Relaxed structures: Cmcm DyCl3(021) on I-4 Cu2ZnSnS4(100)

3 cells of DyCl3(021) on 2 of Cu2ZnSnS4(100), with [100] along [010]; the film is strained by +4.4% and −4.8% in the plane and +0.9% along its normal. The learned potential PET-MAD placed the film on the substrate, for up to three pairs of terminations. DFT then relaxed up to 6 Å on each side of the interface, with the rest of the substrate held and the rest of the film rigid, and the same atoms of each slab alone.

The interface (72 Cl, 36 Cu, 24 Dy, 72 S, 18 Sn and 18 Zn atoms), relaxed in r2SCAN+rVV10:
240
Lattice="-10.7916 0 0 -5.3958 -10.7689 0 0 0 60.48" pbc="T T F"
S -9.363 -1.145 7.436
S -3.967 -1.145 7.436
S -12.25 -4.185 7.501
S -6.854 -4.185 7.501
Sn -8.13 -2.612 8.75
Sn -2.735 -2.612 8.75
Cu -10.537 -0.578 9.143
Cu -5.141 -0.578 9.143
Zn -11.04 -4.8 9.201
Zn -5.644 -4.8 9.201
Cu -13.501 -8.094 9.968
Cu -8.105 -8.094 9.968
S -14.947 -9.603 10.294
S -9.551 -9.603 10.294
S -12.049 -6.605 10.346
S -6.653 -6.605 10.346
S -9.369 -4.021 10.444
S -3.973 -4.021 10.444
S -6.733 -1.389 10.425
S -1.338 -1.389 10.425
Cu -13.458 -5.397 11.721
Cu -8.063 -5.397 11.721
Cu -10.773 -2.719 11.705
Cu -5.377 -2.719 11.705
Zn -8.083 -0.05 11.719
Zn -2.687 -0.05 11.719
Sn -10.763 -8.093 11.81
Sn -5.367 -8.093 11.81
S -12.086 -4.082 13.021
S -6.69 -4.082 13.021
S -9.53 -1.307 13.059
S -4.134 -1.307 13.059
S -12.212 -9.489 13.184
S -6.816 -9.489 13.184
S -9.329 -6.659 13.155
S -3.933 -6.659 13.155
Cu -13.489 -8.077 14.447
Cu -8.094 -8.077 14.447
Zn -10.792 -5.385 14.447
Zn -5.396 -5.385 14.447
Sn -8.094 -2.692 14.447
Sn -2.698 -2.692 14.447
Cu -5.396 0 14.447
Cu 0 0 14.447
S -14.795 -9.469 15.718
S -9.399 -9.469 15.718
S -12.219 -6.684 15.752
S -6.823 -6.684 15.752
S -6.666 -1.3 15.84
S -1.27 -1.3 15.84
S -9.486 -4.085 15.875
S -4.091 -4.085 15.875
Sn -10.792 -8.077 17.145
Sn -5.396 -8.077 17.145
Cu -8.094 -5.385 17.145
Cu -2.698 -5.385 17.145
Cu -10.792 -2.692 17.145
Cu -5.396 -2.692 17.145
Zn -8.094 0 17.145
Zn -2.698 0 17.145
S -12.097 -4.085 18.416
S -6.701 -4.085 18.416
S -9.364 -6.684 18.538
S -3.968 -6.684 18.538
S -9.521 -1.3 18.45
S -4.125 -1.3 18.45
S -12.184 -9.469 18.573
S -6.789 -9.469 18.573
Cu -13.489 -8.077 19.843
Cu -8.094 -8.077 19.843
Zn -10.792 -5.385 19.843
Zn -5.396 -5.385 19.843
Sn -8.094 -2.692 19.843
Sn -2.698 -2.692 19.843
Cu -5.396 0 19.843
Cu 0 0 19.843
S -14.795 -9.469 21.114
S -9.399 -9.469 21.114
S -12.219 -6.684 21.148
S -6.823 -6.684 21.148
S -6.666 -1.3 21.236
S -1.27 -1.3 21.236
S -9.486 -4.085 21.271
S -4.091 -4.085 21.271
Sn -10.792 -8.077 22.541
Sn -5.396 -8.077 22.541
Cu -8.094 -5.385 22.541
Cu -2.698 -5.385 22.541
Cu -10.792 -2.692 22.541
Cu -5.396 -2.692 22.541
Zn -8.094 0 22.541
Zn -2.698 0 22.541
S -12.097 -4.085 23.811
S -6.701 -4.085 23.811
S -9.521 -1.3 23.846
S -4.125 -1.3 23.846
S -9.364 -6.684 23.934
S -3.968 -6.684 23.934
S -12.184 -9.469 23.969
S -6.789 -9.469 23.969
Cu -13.489 -8.077 25.239
Cu -8.094 -8.077 25.239
Zn -10.792 -5.385 25.239
Zn -5.396 -5.385 25.239
Sn -8.094 -2.692 25.239
Sn -2.698 -2.692 25.239
Cu -5.396 0 25.239
Cu 0 0 25.239
S -14.788 -9.469 26.499
S -9.41 -9.463 26.512
S -6.853 -6.655 26.538
S -12.25 -6.654 26.551
S -6.609 -1.33 26.612
S -1.26 -1.31 26.617
S -9.479 -4.119 26.667
S -4.104 -4.074 26.679
Sn -10.835 -8.075 27.918
Sn -5.386 -8.027 27.887
Cu -10.844 -2.766 27.923
Zn -8.053 -0.03 27.882
Zn -2.689 -0.005 27.913
Cu -8.119 -5.417 28.003
Cu -2.74 -5.389 27.975
Cu -5.381 -2.685 28.036
S -9.408 -1.432 29.083
S -12.187 -4.045 29.248
S -6.767 -4.047 29.247
S -6.752 -9.445 29.316
S -3.997 -1.325 29.28
S -12.204 -9.492 29.369
S -9.413 -6.74 29.393
S -4.024 -6.665 29.396
Cu -0.137 -0.272 30.147
Cu -13.853 -8.421 30.338
Cu -5.698 -0.414 30.293
Zn -10.53 -4.986 30.425
Cu -8.178 -8.192 30.462
Zn -5.059 -4.855 30.465
Sn -8.174 -2.691 30.813
Sn -2.591 -2.582 30.902
S -0.835 -1.359 31.923
S -6.85 -1.173 31.997
S -9.301 -4.31 32.122
S -3.958 -4.019 32.194
Cl -14.885 -9.136 32.299
Cl -11.25 -8.797 32.744
Cl -7.809 -8.779 32.663
Dy -5.993 -10.267 34.071
Dy -13.088 -10.134 34.148
Cl -9.475 -1.29 34.362
Cl -2.641 -0.973 34.596
Dy -9.568 -9.55 34.672
Cl -13.125 -6.399 34.738
Cl -5.941 -6.335 34.704
Cl -9.531 -6.688 34.808
Cl -5.741 -0.908 34.84
Cl -14.977 -9.109 35.729
Cl -7.469 -8.976 36.119
Cl -11.57 -8.902 36.236
Cl -9.538 -3.998 36.542
Dy -4.138 -5.825 36.63
Cl -2.303 -3.86 36.612
Cl -5.96 -3.843 36.625
Dy -11.365 -6.006 36.746
Dy -7.697 -5.97 36.713
Cl -11.311 -1.231 37.573
Cl -7.753 -1.225 37.594
Cl -4.121 -1.188 37.643
Cl -13.237 -7.032 38.249
Cl -5.854 -7.046 38.209
Cl -9.504 -7.12 38.253
Dy -9.528 -2.343 39.14
Dy -5.931 -2.343 39.14
Dy -2.334 -2.343 39.14
Cl -11.327 -4.38 39.312
Cl -7.73 -4.38 39.312
Cl -4.133 -4.38 39.312
Cl -14.922 -10.105 39.724
Cl -11.325 -10.105 39.724
Cl -7.728 -10.105 39.724
Cl -11.327 -1.75 41.08
Cl -7.73 -1.75 41.08
Cl -4.133 -1.75 41.08
Cl -11.325 -7.476 41.493
Cl -7.728 -7.476 41.493
Cl -4.131 -7.476 41.493
Dy -13.124 -9.515 41.664
Dy -9.527 -9.515 41.664
Dy -5.93 -9.515 41.664
Cl -13.126 -4.763 42.462
Cl -9.529 -4.763 42.462
Cl -5.931 -4.763 42.462
Cl -14.922 -10.616 43.224
Cl -11.325 -10.616 43.224
Cl -7.728 -10.616 43.224
Dy -11.327 -5.864 44.022
Dy -7.73 -5.864 44.022
Dy -4.133 -5.864 44.022
Cl -13.126 -7.902 44.193
Cl -9.529 -7.902 44.193
Cl -5.931 -7.902 44.193
Cl -11.325 -2.857 44.605
Cl -7.728 -2.857 44.605
Cl -4.131 -2.857 44.605
Cl -13.126 -5.272 45.962
Cl -9.528 -5.272 45.962
Cl -5.931 -5.272 45.962
Cl -7.728 -0.229 46.375
Cl -4.131 -0.229 46.375
Cl -0.534 -0.229 46.375
Dy -9.527 -2.267 46.546
Dy -5.93 -2.267 46.546
Dy -2.333 -2.267 46.546
Cl -14.922 -8.293 47.296
Cl -11.325 -8.293 47.296
Cl -7.728 -8.293 47.296
Cl -11.326 -3.338 48.123
Cl -7.729 -3.338 48.123
Cl -4.132 -3.338 48.123
Dy -13.124 -9.34 48.885
Dy -9.527 -9.34 48.885
Dy -5.93 -9.34 48.885
Cl -9.525 -0.599 49.116
Cl -5.928 -0.599 49.116
Cl -2.331 -0.599 49.116
Cl -13.123 -6.347 49.382
Cl -9.526 -6.347 49.382
Cl -5.929 -6.347 49.382
Cl -14.922 -8.725 50.841
Cl -11.325 -8.725 50.841
Cl -7.728 -8.725 50.841
Dy -11.325 -5.734 51.307
Dy -7.728 -5.734 51.307
Dy -4.13 -5.734 51.307
Cl -9.524 -3.766 51.432
Cl -5.927 -3.766 51.432
Cl -2.33 -3.766 51.432
Cl -13.123 -6.682 53.001
Cl -9.526 -6.682 53.001
Cl -5.929 -6.682 53.001

The strained slab of Cmcm DyCl3(021) alone (72 Cl and 24 Dy atoms), relaxed in r2SCAN+rVV10:
96
Lattice="-10.7916 0 0 -5.3958 -10.7689 0 0 0 33.6" pbc="T T F"
Cl -14.921 -8.634 6.665
Cl -11.325 -8.633 6.665
Cl -7.727 -8.632 6.665
Cl -9.526 -0.769 8.243
Cl -5.928 -0.769 8.242
Cl -2.331 -0.768 8.242
Dy -13.123 -9.575 8.357
Dy -9.525 -9.573 8.356
Dy -5.928 -9.573 8.356
Cl -13.12 -6.621 8.813
Cl -9.523 -6.621 8.812
Cl -5.925 -6.621 8.813
Cl -14.921 -8.965 10.288
Cl -11.324 -8.966 10.288
Cl -7.727 -8.965 10.288
Cl -9.522 -3.974 10.546
Cl -5.925 -3.974 10.546
Cl -2.328 -3.974 10.546
Dy -11.321 -6.005 10.765
Dy -7.724 -6.005 10.765
Dy -4.127 -6.005 10.766
Cl -11.322 -1.241 11.525
Cl -7.725 -1.241 11.525
Cl -4.128 -1.241 11.525
Cl -13.119 -7.043 12.365
Cl -9.523 -7.043 12.365
Cl -5.925 -7.044 12.365
Dy -9.523 -2.316 13.105
Dy -5.926 -2.316 13.105
Dy -2.329 -2.316 13.105
Cl -11.322 -4.353 13.276
Cl -7.725 -4.353 13.276
Cl -4.128 -4.353 13.276
Cl -14.917 -10.078 13.688
Cl -11.32 -10.078 13.688
Cl -7.723 -10.078 13.688
Cl -11.322 -1.723 15.045
Cl -7.725 -1.723 15.045
Cl -4.128 -1.723 15.045
Cl -11.32 -7.449 15.458
Cl -7.723 -7.449 15.458
Cl -4.126 -7.449 15.458
Dy -13.119 -9.488 15.629
Dy -9.522 -9.488 15.629
Dy -5.925 -9.488 15.629
Cl -13.121 -4.736 16.427
Cl -9.524 -4.736 16.427
Cl -5.926 -4.736 16.427
Cl -14.918 -10.589 17.189
Cl -11.32 -10.589 17.189
Cl -7.723 -10.589 17.189
Dy -11.322 -5.837 17.987
Dy -7.725 -5.837 17.987
Dy -4.128 -5.837 17.987
Cl -13.121 -7.875 18.158
Cl -9.524 -7.875 18.158
Cl -5.926 -7.875 18.158
Cl -11.32 -2.83 18.57
Cl -7.723 -2.83 18.57
Cl -4.126 -2.83 18.57
Cl -13.121 -5.245 19.927
Cl -9.523 -5.245 19.927
Cl -5.926 -5.245 19.927
Cl -7.723 -0.202 20.34
Cl -4.126 -0.202 20.34
Cl -0.529 -0.202 20.34
Dy -9.522 -2.24 20.511
Dy -5.925 -2.24 20.511
Dy -2.328 -2.24 20.511
Cl -14.917 -8.266 21.261
Cl -11.32 -8.266 21.261
Cl -7.723 -8.266 21.261
Cl -11.321 -3.311 22.088
Cl -7.724 -3.311 22.088
Cl -4.127 -3.311 22.088
Dy -13.119 -9.313 22.85
Dy -9.522 -9.313 22.85
Dy -5.925 -9.313 22.85
Cl -9.52 -0.572 23.08
Cl -5.923 -0.572 23.08
Cl -2.326 -0.572 23.08
Cl -13.118 -6.32 23.347
Cl -9.521 -6.32 23.347
Cl -5.924 -6.32 23.347
Cl -14.917 -8.698 24.806
Cl -11.32 -8.698 24.806
Cl -7.723 -8.698 24.806
Dy -11.32 -5.707 25.272
Dy -7.723 -5.707 25.272
Dy -4.125 -5.707 25.272
Cl -9.519 -3.739 25.397
Cl -5.922 -3.739 25.397
Cl -2.325 -3.739 25.397
Cl -13.118 -6.655 26.965
Cl -9.521 -6.655 26.965
Cl -5.924 -6.655 26.965

The interface (72 Cl, 36 Cu, 24 Dy, 72 S, 18 Sn and 18 Zn atoms), relaxed in r2SCAN+rVV10:
240
Lattice="-10.7916 0 0 -5.3958 -10.7689 0 0 0 60.48" pbc="T T F"
S -12.25 -4.185 7.343
S -6.854 -4.185 7.343
S -9.363 -1.145 7.279
S -3.967 -1.145 7.279
Sn -8.13 -2.612 8.592
Sn -2.735 -2.612 8.592
Zn -11.04 -4.8 9.043
Zn -5.644 -4.8 9.043
Cu -10.537 -0.578 8.985
Cu -5.141 -0.578 8.985
Cu -13.501 -8.094 9.81
Cu -8.105 -8.094 9.81
S -14.947 -9.603 10.137
S -9.551 -9.603 10.137
S -12.049 -6.605 10.189
S -6.653 -6.605 10.189
S -9.369 -4.021 10.287
S -3.973 -4.021 10.287
S -6.733 -1.389 10.267
S -1.338 -1.389 10.267
Cu -10.773 -2.719 11.547
Cu -5.377 -2.719 11.547
Cu -13.458 -5.397 11.563
Cu -8.063 -5.397 11.563
Zn -8.083 -0.05 11.561
Zn -2.687 -0.05 11.561
Sn -10.763 -8.093 11.652
Sn -5.367 -8.093 11.652
S -12.086 -4.082 12.863
S -6.69 -4.082 12.863
S -9.53 -1.307 12.901
S -4.134 -1.307 12.901
S -12.212 -9.489 13.026
S -6.816 -9.489 13.026
S -9.329 -6.659 12.997
S -3.933 -6.659 12.997
Cu -13.489 -8.077 14.29
Cu -8.094 -8.077 14.29
Zn -10.792 -5.385 14.29
Zn -5.396 -5.385 14.29
Sn -8.094 -2.692 14.29
Sn -2.698 -2.692 14.29
Cu -5.396 0 14.29
Cu 0 0 14.29
S -14.795 -9.469 15.56
S -9.399 -9.469 15.56
S -12.219 -6.684 15.595
S -6.823 -6.684 15.595
S -9.486 -4.085 15.717
S -4.091 -4.085 15.717
S -6.666 -1.3 15.682
S -1.27 -1.3 15.682
Sn -10.792 -8.077 16.988
Sn -5.396 -8.077 16.988
Cu -8.094 -5.385 16.988
Cu -2.698 -5.385 16.988
Cu -10.792 -2.692 16.988
Cu -5.396 -2.692 16.988
Zn -8.094 0 16.988
Zn -2.698 0 16.988
S -12.097 -4.085 18.258
S -6.701 -4.085 18.258
S -9.521 -1.3 18.293
S -4.125 -1.3 18.293
S -12.184 -9.469 18.415
S -6.789 -9.469 18.415
S -9.364 -6.684 18.38
S -3.968 -6.684 18.38
Cu -13.489 -8.077 19.685
Cu -8.094 -8.077 19.685
Zn -10.792 -5.385 19.685
Zn -5.396 -5.385 19.685
Sn -8.094 -2.692 19.685
Sn -2.698 -2.692 19.685
Cu -5.396 0 19.685
Cu 0 0 19.685
S -14.795 -9.469 20.956
S -9.399 -9.469 20.956
S -12.219 -6.684 20.991
S -6.823 -6.684 20.991
S -9.486 -4.085 21.113
S -4.091 -4.085 21.113
S -6.666 -1.3 21.078
S -1.27 -1.3 21.078
Sn -10.792 -8.077 22.383
Sn -5.396 -8.077 22.383
Cu -8.094 -5.385 22.383
Cu -2.698 -5.385 22.383
Cu -10.792 -2.692 22.383
Cu -5.396 -2.692 22.383
Zn -8.094 0 22.383
Zn -2.698 0 22.383
S -12.097 -4.085 23.654
S -6.701 -4.085 23.654
S -9.521 -1.3 23.688
S -4.125 -1.3 23.688
S -12.184 -9.469 23.811
S -6.789 -9.469 23.811
S -9.364 -6.684 23.776
S -3.968 -6.684 23.776
Cu -13.489 -8.077 25.081
Cu -8.094 -8.077 25.081
Zn -10.792 -5.385 25.081
Zn -5.396 -5.385 25.081
Sn -8.094 -2.692 25.081
Sn -2.698 -2.692 25.081
Cu -5.396 0 25.081
Cu 0 0 25.081
S -14.781 -9.477 26.373
S -9.37 -9.492 26.356
S -12.256 -6.662 26.368
S -6.835 -6.681 26.373
S -9.509 -4.07 26.503
S -4.109 -4.082 26.505
S -6.648 -1.313 26.474
S -1.254 -1.302 26.47
Sn -10.835 -8.102 27.702
Cu -8.109 -5.386 27.739
Sn -5.418 -8.082 27.765
Cu -2.737 -5.397 27.782
Cu -10.822 -2.706 27.832
Cu -5.431 -2.731 27.834
Zn -8.085 -0.033 27.801
Zn -2.683 -0.033 27.817
S -9.478 -6.629 29.094
S -6.786 -4.097 29.073
S -12.213 -4.038 29.061
S -9.423 -1.395 29.078
S -4.034 -1.407 29.064
S -12.098 -9.53 29.244
S -4.027 -6.66 29.198
S -6.721 -9.513 29.281
Cu -8.201 -8.126 30.022
Cu -13.323 -7.942 30.096
Zn -10.532 -4.906 30.243
Cu -5.667 -0.485 30.2
Cu -0.261 -0.496 30.214
Zn -5.111 -4.924 30.314
Sn -8.049 -2.679 30.706
Sn -2.659 -2.632 30.731
S -3.95 -4.158 32.021
S -9.431 -4.135 31.982
S -6.644 -1.329 31.954
S -1.376 -1.137 31.964
Cl -8.97 -7.678 32.334
Cl -12.621 -7.374 32.352
Cl -5.469 -7.423 32.452
Cl -9.064 -10.199 34.212
Cl -5.338 -10.11 34.226
Cl -12.682 -10.024 34.254
Dy -10.816 -8.162 34.283
Dy -7.217 -8.228 34.311
Dy -14.438 -8.017 34.338
Cl -1.821 -1.973 35.249
Cl -9.008 -1.937 35.228
Cl -5.468 -1.95 35.242
Cl -9.016 -6.762 35.575
Cl -12.572 -6.694 35.626
Cl -5.482 -6.774 35.725
Dy -3.64 -0.856 36.742
Dy -10.818 -0.834 36.754
Dy -7.235 -0.797 36.772
Cl -14.433 -9.489 36.92
Cl -10.814 -9.497 36.872
Cl -7.239 -9.531 36.857
Cl -10.821 -3.812 37.344
Cl -3.638 -3.811 37.341
Cl -7.233 -3.809 37.352
Cl -9.03 -1.375 38.71
Cl -5.432 -1.364 38.708
Cl -1.834 -1.376 38.703
Cl -10.828 -6.43 39.106
Cl -7.231 -6.43 39.106
Cl -3.634 -6.43 39.106
Dy -12.627 -4.391 39.277
Dy -9.03 -4.391 39.277
Dy -5.432 -4.391 39.277
Cl -12.628 -9.143 40.074
Cl -9.031 -9.143 40.074
Cl -5.434 -9.143 40.074
Cl -10.828 -3.291 40.837
Cl -7.231 -3.291 40.837
Cl -3.634 -3.291 40.837
Dy -14.427 -8.042 41.635
Dy -10.83 -8.042 41.635
Dy -7.232 -8.042 41.635
Cl -12.628 -6.005 41.806
Cl -9.031 -6.005 41.806
Cl -5.434 -6.005 41.806
Cl -9.029 -0.281 42.218
Cl -5.432 -0.281 42.218
Cl -1.835 -0.281 42.218
Cl -12.628 -8.635 43.575
Cl -9.031 -8.635 43.575
Cl -5.434 -8.635 43.575
Cl -9.029 -2.909 43.988
Cl -5.432 -2.909 43.988
Cl -1.835 -2.909 43.988
Dy -10.828 -0.87 44.159
Dy -7.231 -0.87 44.159
Dy -3.634 -0.87 44.159
Cl -10.83 -5.622 44.956
Cl -7.233 -5.622 44.956
Cl -3.635 -5.622 44.956
Cl -14.425 -10.538 45.719
Cl -10.828 -10.538 45.719
Cl -7.231 -10.538 45.719
Dy -12.628 -4.521 46.516
Dy -9.031 -4.521 46.516
Dy -5.434 -4.521 46.516
Cl -10.83 -2.484 46.688
Cl -7.233 -2.484 46.688
Cl -3.635 -2.484 46.688
Cl -12.626 -7.528 47.1
Cl -9.029 -7.528 47.1
Cl -5.432 -7.528 47.1
Cl -10.829 -5.109 48.46
Cl -7.232 -5.109 48.46
Cl -3.635 -5.109 48.46
Cl -12.626 -10.142 48.898
Cl -9.029 -10.142 48.898
Cl -5.432 -10.142 48.898
Dy -14.426 -8.088 49.054
Dy -10.828 -8.088 49.054
Dy -7.231 -8.088 49.054
Cl -9.028 -2.161 49.884
Cl -5.431 -2.161 49.884
Cl -1.834 -2.161 49.884
Cl -12.627 -7.001 50.614
Cl -9.03 -7.001 50.614
Cl -5.433 -7.001 50.614
Dy -10.828 -0.939 51.391
Dy -7.23 -0.939 51.391
Dy -3.633 -0.939 51.391
Cl -14.423 -9.69 51.646
Cl -10.826 -9.69 51.646
Cl -7.229 -9.69 51.646
Cl -9.027 -1.803 53.166
Cl -5.43 -1.803 53.166
Cl -1.833 -1.803 53.166

The strained slab of Cmcm DyCl3(021) alone (72 Cl and 24 Dy atoms), relaxed in r2SCAN+rVV10:
96
Lattice="-10.7916 0 0 -5.3958 -10.7689 0 0 0 33.6" pbc="T T F"
Cl -12.626 -7.169 6.568
Cl -9.029 -7.168 6.569
Cl -5.432 -7.168 6.568
Cl -12.626 -10.062 8.077
Cl -9.029 -10.062 8.077
Cl -5.432 -10.062 8.076
Dy -14.425 -8.044 8.325
Dy -10.828 -8.044 8.327
Dy -7.23 -8.044 8.326
Cl -9.026 -1.978 9.085
Cl -5.429 -1.978 9.085
Cl -1.832 -1.978 9.085
Cl -12.627 -6.823 9.842
Cl -9.029 -6.823 9.842
Cl -5.432 -6.822 9.841
Dy -10.825 -0.884 10.639
Dy -7.228 -0.883 10.639
Dy -3.63 -0.884 10.638
Cl -14.422 -9.597 10.797
Cl -10.825 -9.596 10.798
Cl -7.227 -9.597 10.797
Cl -10.829 -3.857 11.243
Cl -7.232 -3.857 11.243
Cl -3.634 -3.857 11.243
Cl -9.026 -1.441 12.591
Cl -5.429 -1.441 12.591
Cl -1.832 -1.442 12.591
Cl -10.829 -6.489 13.014
Cl -7.232 -6.489 13.014
Cl -3.634 -6.489 13.014
Dy -12.628 -4.451 13.184
Dy -9.03 -4.451 13.184
Dy -5.433 -4.451 13.184
Cl -12.629 -9.203 13.982
Cl -9.032 -9.203 13.982
Cl -5.435 -9.203 13.982
Cl -10.829 -3.35 14.745
Cl -7.232 -3.35 14.745
Cl -3.634 -3.35 14.745
Dy -14.428 -8.101 15.542
Dy -10.83 -8.101 15.542
Dy -7.233 -8.101 15.542
Cl -12.629 -6.064 15.714
Cl -9.032 -6.064 15.714
Cl -5.435 -6.064 15.714
Cl -9.03 -0.34 16.126
Cl -5.433 -0.34 16.126
Cl -1.836 -0.34 16.126
Cl -12.629 -8.694 17.483
Cl -9.032 -8.694 17.483
Cl -5.435 -8.694 17.483
Cl -9.03 -2.968 17.895
Cl -5.433 -2.968 17.895
Cl -1.836 -2.968 17.895
Dy -10.829 -0.929 18.066
Dy -7.232 -0.929 18.066
Dy -3.635 -0.929 18.066
Cl -10.831 -5.681 18.864
Cl -7.233 -5.681 18.864
Cl -3.636 -5.681 18.864
Cl -14.426 -10.597 19.627
Cl -10.829 -10.597 19.627
Cl -7.232 -10.597 19.627
Dy -12.629 -4.58 20.424
Dy -9.032 -4.58 20.424
Dy -5.435 -4.58 20.424
Cl -10.831 -2.543 20.595
Cl -7.233 -2.543 20.595
Cl -3.636 -2.543 20.595
Cl -12.627 -7.587 21.007
Cl -9.03 -7.587 21.007
Cl -5.433 -7.587 21.007
Cl -10.83 -5.168 22.368
Cl -7.233 -5.168 22.368
Cl -3.636 -5.168 22.368
Cl -12.627 -10.201 22.806
Cl -9.03 -10.201 22.806
Cl -5.433 -10.201 22.806
Dy -14.426 -8.148 22.962
Dy -10.829 -8.148 22.962
Dy -7.232 -8.148 22.962
Cl -9.029 -2.22 23.792
Cl -5.432 -2.22 23.792
Cl -1.835 -2.22 23.792
Cl -12.628 -7.06 24.522
Cl -9.031 -7.06 24.522
Cl -5.433 -7.06 24.522
Dy -10.828 -0.998 25.299
Dy -7.231 -0.998 25.299
Dy -3.634 -0.998 25.299
Cl -14.424 -9.749 25.553
Cl -10.827 -9.749 25.553
Cl -7.23 -9.749 25.553
Cl -9.028 -1.862 27.074
Cl -5.431 -1.862 27.074
Cl -1.834 -1.862 27.074
